Relaxed structures from a DFT study of the Σ99 (771)[1-10] symmetric tilt grain boundary in fcc Ag

They can include metastable forms and reference structures, such as a clean host or a free molecule. Learned potentials proposed many of the starting structures, and made any amorphous part.

One form of the boundary (Ag60), relaxed in r2SCAN:
60
Lattice="2.9027 0 0 1.4514 14.4408 0 0 0 25.0037" pbc="T T T"
Ag 0.726 0.612 0.208
Ag 2.177 10.927 0.321
Ag 2.177 6.972 0.357
Ag 2.177 3 0.945
Ag 3.628 8.954 1.823
Ag 3.628 12.989 1.759
Ag 0.726 5.143 1.944
Ag 2.177 1.143 2.909
Ag 2.177 10.922 3.292
Ag 2.177 7.024 3.383
Ag 2.177 3.92 4.008
Ag 2.177 13.548 4.292
Ag 3.628 8.913 4.871
Ag 0.726 1.862 5.323
Ag 0.726 5.966 5.602
Ag 3.628 11.49 5.763
Ag 3.628 14.282 6.689
Ag 2.177 3.817 6.911
Ag 2.177 7.983 7.153
Ag 2.177 12.271 8.03
Ag 0.726 1.737 8.293
Ag 0.726 5.766 8.469
Ag 3.628 9.943 8.731
Ag 3.628 14.148 9.7
Ag 2.177 3.622 9.857
Ag 2.177 7.737 9.994
Ag 2.177 11.936 10.751
Ag 0.726 1.543 11.328
Ag 0.726 5.562 11.351
Ag 3.628 9.639 11.606
Ag 3.628 13.829 12.71
Ag 2.177 3.514 12.823
Ag 2.177 7.469 12.859
Ag 2.177 11.441 13.447
Ag 0.726 1.452 14.261
Ag 0.726 5.487 14.325
Ag 3.628 9.298 14.446
Ag 2.177 13.298 15.411
Ag 2.177 3.519 15.793
Ag 2.177 7.417 15.884
Ag 2.177 10.52 16.51
Ag 2.177 0.893 16.794
Ag 0.726 5.528 17.373
Ag 3.628 12.579 17.824
Ag 3.628 8.475 18.104
Ag 0.726 2.951 18.265
Ag 0.726 0.159 19.191
Ag 2.177 10.624 19.413
Ag 2.177 6.458 19.655
Ag 2.177 2.17 20.532
Ag 3.628 12.704 20.795
Ag 3.628 8.675 20.971
Ag 0.726 4.498 21.233
Ag 0.726 0.293 22.202
Ag 2.177 10.819 22.359
Ag 2.177 6.704 22.495
Ag 2.177 2.505 23.253
Ag 3.628 12.898 23.83
Ag 3.628 8.879 23.853
Ag 0.726 4.802 24.108

One form of the boundary (Ag60), relaxed in r2SCAN:
60
Lattice="2.9027 0 0 1.4514 14.4408 0 0 0 25.1007" pbc="T T T"
Ag 2.903 7.869 0.383
Ag 2.903 3.831 0.789
Ag 1.451 14.211 0.829
Ag 1.451 10.193 1.335
Ag 1.451 6.035 2.206
Ag 1.451 1.795 2.258
Ag 2.903 12.329 2.404
Ag 2.903 8.59 3.14
Ag 2.903 3.797 3.678
Ag 1.451 14.257 3.793
Ag 1.451 11.02 4.428
Ag 2.903 6.377 4.765
Ag 1.451 1.703 5.283
Ag 2.903 9.066 5.886
Ag 2.903 13.155 5.994
Ag 1.451 4.276 6.145
Ag 1.451 7.019 7.179
Ag 1.451 11.067 7.373
Ag 2.903 0.729 7.577
Ag 2.903 4.946 8.435
Ag 2.903 8.967 8.767
Ag 2.903 12.993 8.929
Ag 1.451 2.641 9.213
Ag 1.451 6.868 10.083
Ag 1.451 10.861 10.327
Ag 2.903 0.464 10.491
Ag 2.903 4.624 11.146
Ag 2.903 8.755 11.728
Ag 2.903 12.736 11.877
Ag 1.451 2.375 12.106
Ag 1.451 6.572 12.934
Ag 1.451 10.61 13.339
Ag 2.903 0.23 13.379
Ag 2.903 4.248 13.885
Ag 2.903 8.406 14.756
Ag 2.903 12.645 14.808
Ag 1.451 2.112 14.954
Ag 1.451 5.85 15.69
Ag 1.451 10.644 16.228
Ag 2.903 0.184 16.344
Ag 2.903 3.421 16.979
Ag 1.451 8.064 17.315
Ag 2.903 12.738 17.834
Ag 1.451 5.375 18.437
Ag 1.451 1.286 18.545
Ag 2.903 10.164 18.696
Ag 2.903 7.422 19.729
Ag 2.903 3.374 19.923
Ag 1.451 13.712 20.127
Ag 1.451 9.495 20.985
Ag 1.451 5.474 21.317
Ag 1.451 1.448 21.479
Ag 2.903 11.8 21.764
Ag 2.903 7.573 22.634
Ag 2.903 3.579 22.877
Ag 1.451 13.977 23.041
Ag 1.451 9.817 23.697
Ag 1.451 5.686 24.278
Ag 1.451 1.704 24.427
Ag 2.903 12.066 24.656

One form of the boundary (Ag66), relaxed in r2SCAN:
66
Lattice="2.9027 0 0 1.4514 14.4408 0 0 0 27.6625" pbc="T T T"
Ag 3.628 12.527 0.061
Ag 3.628 8.442 0.901
Ag 0.726 4.418 1.185
Ag 0.726 0.306 1.378
Ag 2.177 10.68 1.789
Ag 2.177 6.538 2.51
Ag 2.177 2.497 2.725
Ag 3.628 12.842 2.99
Ag 3.628 8.723 3.694
Ag 0.726 4.657 4.098
Ag 0.726 0.604 4.274
Ag 2.177 10.922 4.699
Ag 2.177 6.811 5.411
Ag 2.177 2.785 5.653
Ag 3.628 13.127 5.833
Ag 3.628 8.982 6.571
Ag 0.726 0.83 7.144
Ag 0.726 4.956 7.066
Ag 2.177 11.257 7.506
Ag 2.177 7.179 8.445
Ag 2.177 2.887 8.548
Ag 3.628 13.35 8.68
Ag 3.628 9.736 9.381
Ag 0.726 4.91 9.94
Ag 0.726 0.866 10.07
Ag 2.177 12.151 10.759
Ag 3.628 7.496 10.999
Ag 2.177 2.792 11.542
Ag 3.628 10.15 12.151
Ag 3.628 14.303 12.321
Ag 2.177 5.38 12.406
Ag 2.177 8.077 13.436
Ag 2.177 12.168 13.66
Ag 0.726 1.913 13.892
Ag 0.726 5.999 14.732
Ag 3.628 10.023 15.016
Ag 3.628 14.135 15.209
Ag 2.177 3.761 15.621
Ag 2.177 7.902 16.341
Ag 2.177 11.944 16.556
Ag 0.726 1.599 16.821
Ag 0.726 5.718 17.525
Ag 3.628 9.784 17.929
Ag 3.628 13.837 18.105
Ag 2.177 3.519 18.53
Ag 2.177 7.629 19.243
Ag 2.177 11.656 19.484
Ag 0.726 1.314 19.665
Ag 0.726 5.459 20.402
Ag 3.628 9.485 20.897
Ag 3.628 13.611 20.975
Ag 2.177 3.183 21.337
Ag 2.177 7.262 22.276
Ag 2.177 11.554 22.379
Ag 0.726 1.091 22.511
Ag 0.726 4.704 23.213
Ag 3.628 9.531 23.772
Ag 3.628 13.575 23.901
Ag 2.177 2.29 24.59
Ag 0.726 6.945 24.831
Ag 2.177 11.649 25.374
Ag 0.726 4.29 25.983
Ag 0.726 0.137 26.152
Ag 2.177 9.061 26.237
Ag 2.177 6.364 27.267
Ag 2.177 2.273 27.492

One form of the boundary (Ag64), relaxed in r2SCAN:
64
Lattice="2.9027 0 0 1.4514 14.4408 0 0 0 26.9786" pbc="T T T"
Ag 1.451 6.318 0.102
Ag 1.451 2.24 0.399
Ag 2.903 12.427 1.021
Ag 2.903 8.449 1.425
Ag 2.903 4.465 1.703
Ag 2.903 0.222 2.017
Ag 1.451 10.545 2.742
Ag 1.451 6.656 3.096
Ag 1.451 2.496 3.201
Ag 2.903 12.607 4.038
Ag 2.903 8.819 4.535
Ag 2.903 4.663 4.576
Ag 2.903 0.486 4.691
Ag 1.451 2.617 6.014
Ag 1.451 6.768 6.014
Ag 1.451 10.954 6.014
Ag 2.903 0.486 7.337
Ag 2.903 4.663 7.453
Ag 2.903 8.819 7.493
Ag 2.903 12.607 7.99
Ag 1.451 2.496 8.827
Ag 1.451 6.656 8.932
Ag 1.451 10.545 9.287
Ag 2.903 0.222 10.011
Ag 2.903 4.465 10.325
Ag 2.903 8.449 10.603
Ag 2.903 12.427 11.007
Ag 1.451 2.24 11.629
Ag 1.451 6.318 11.927
Ag 1.451 10.278 12.278
Ag 0 0 12.759
Ag 2.903 4.163 13.24
Ag 2.903 8.123 13.591
Ag 2.903 12.2 13.888
Ag 1.451 2.013 14.511
Ag 1.451 5.992 14.915
Ag 1.451 9.976 15.192
Ag 1.451 14.219 15.506
Ag 2.903 3.896 16.231
Ag 2.903 7.785 16.585
Ag 2.903 11.945 16.691
Ag 1.451 1.834 17.528
Ag 1.451 5.622 18.024
Ag 1.451 9.778 18.065
Ag 1.451 13.955 18.18
Ag 2.903 3.487 19.503
Ag 2.903 7.673 19.503
Ag 2.903 11.824 19.503
Ag 1.451 13.955 20.826
Ag 1.451 9.778 20.942
Ag 1.451 5.622 20.983
Ag 1.451 1.834 21.479
Ag 2.903 11.945 22.316
Ag 2.903 7.785 22.422
Ag 2.903 3.896 22.776
Ag 1.451 14.219 23.501
Ag 1.451 9.976 23.814
Ag 1.451 5.992 24.092
Ag 1.451 2.013 24.496
Ag 2.903 12.2 25.119
Ag 2.903 8.123 25.416
Ag 2.903 4.163 25.767
Ag 0 0 26.248
Ag 1.451 10.278 26.729

The cleaved cell (Ag60), relaxed in r2SCAN:
60
Lattice="2.9027 0 0 1.4514 14.4408 0 0 0 38.0037" pbc="T T F"
Ag 0.776 2.054 6.811
Ag 0.776 6.123 7.146
Ag 3.679 10.337 7.589
Ag 3.679 14.354 7.965
Ag 2.228 3.962 8.297
Ag 2.228 8.086 8.612
Ag 2.228 12.242 9.157
Ag 0.776 1.805 9.654
Ag 0.776 5.834 9.949
Ag 3.679 9.998 10.346
Ag 3.679 14.114 10.921
Ag 2.228 3.647 11.271
Ag 2.228 7.742 11.506
Ag 2.228 11.952 12.052
Ag 0.776 1.5 12.652
Ag 0.776 5.554 12.838
Ag 3.679 9.65 13.112
Ag 3.679 13.821 14.024
Ag 2.228 3.448 14.239
Ag 2.228 7.484 14.373
Ag 2.228 11.476 14.801
Ag 0.776 1.354 15.652
Ag 0.776 5.462 15.785
Ag 3.679 9.37 15.941
Ag 2.228 13.193 16.883
Ag 2.228 3.459 17.173
Ag 2.228 7.427 17.353
Ag 2.228 10.432 18.095
Ag 2.228 0.816 18.197
Ag 0.776 5.51 18.85
Ag 3.679 12.543 19.33
Ag 0.776 2.89 19.605
Ag 3.679 8.368 19.655
Ag 0.776 0.195 20.649
Ag 2.228 10.543 20.962
Ag 2.228 6.355 21.227
Ag 2.228 2.322 21.936
Ag 3.679 12.69 22.246
Ag 3.679 8.569 22.54
Ag 0.776 4.543 22.958
Ag 0.776 0.408 23.541
Ag 2.228 10.746 23.849
Ag 2.228 6.699 24.195
Ag 2.228 2.647 24.725
Ag 3.679 12.934 25.137
Ag 3.679 8.859 25.48
Ag 0.776 4.836 25.904
Ag 0.776 0.715 26.385
Ag 2.228 11.047 26.766
Ag 2.228 6.983 27.153
Ag 2.228 2.927 27.575
Ag 3.679 13.252 28.006
Ag 3.679 9.175 28.379
Ag 0.776 5.135 28.867
Ag 0.776 1.019 29.301
Ag 2.228 11.365 29.699
Ag 2.228 7.273 30.063
Ag 2.228 3.211 30.376
Ag 3.679 13.537 30.819
Ag 3.679 9.441 31.193

The cleaved cell (Ag60), relaxed in r2SCAN:
60
Lattice="2.9027 0 0 1.4514 14.4408 0 0 0 38.0037" pbc="T T F"
Ag 3.607 10.62 6.272
Ag 2.155 8.404 7.348
Ag 2.155 12.572 7.767
Ag 0.704 2.132 8.202
Ag 0.704 6.201 8.489
Ag 3.607 10.358 9.026
Ag 3.607 14.437 9.357
Ag 2.155 4.036 9.69
Ag 2.155 8.094 10.17
Ag 2.155 12.318 10.663
Ag 0.704 1.867 11.063
Ag 0.704 5.84 11.384
Ag 3.607 10.057 11.799
Ag 3.607 14.204 12.383
Ag 2.155 3.679 12.72
Ag 2.155 7.773 12.975
Ag 2.155 12.023 13.509
Ag 0.704 1.556 14.111
Ag 0.704 5.593 14.285
Ag 3.607 9.709 14.558
Ag 3.607 13.882 15.485
Ag 2.155 3.499 15.685
Ag 2.155 7.526 15.815
Ag 2.155 11.532 16.257
Ag 0.704 1.43 17.123
Ag 0.704 5.508 17.234
Ag 3.607 9.419 17.372
Ag 2.155 13.273 18.31
Ag 2.155 3.521 18.647
Ag 2.155 7.486 18.782
Ag 2.155 10.494 19.516
Ag 2.155 0.883 19.652
Ag 0.704 5.57 20.274
Ag 3.607 12.604 20.749
Ag 0.704 2.965 21.084
Ag 3.607 8.417 21.082
Ag 0.704 0.241 22.087
Ag 2.155 10.589 22.378
Ag 2.155 6.392 22.655
Ag 2.155 2.349 23.388
Ag 3.607 12.731 23.673
Ag 3.607 8.616 23.96
Ag 0.704 4.581 24.385
Ag 0.704 0.425 24.98
Ag 2.155 10.791 25.256
Ag 2.155 6.755 25.613
Ag 2.155 2.67 26.164
Ag 3.607 12.935 26.573
Ag 3.607 8.947 26.899
Ag 0.704 4.885 27.313
Ag 0.704 0.711 27.805
Ag 2.155 11.101 28.259
Ag 2.155 7.05 28.522
Ag 2.155 2.967 28.961
Ag 3.607 13.259 29.472
Ag 3.607 9.253 29.825
Ag 0.704 5.155 30.247
Ag 0.704 1.006 30.633
Ag 2.155 7.338 31.324
Ag 2.155 3.201 31.732
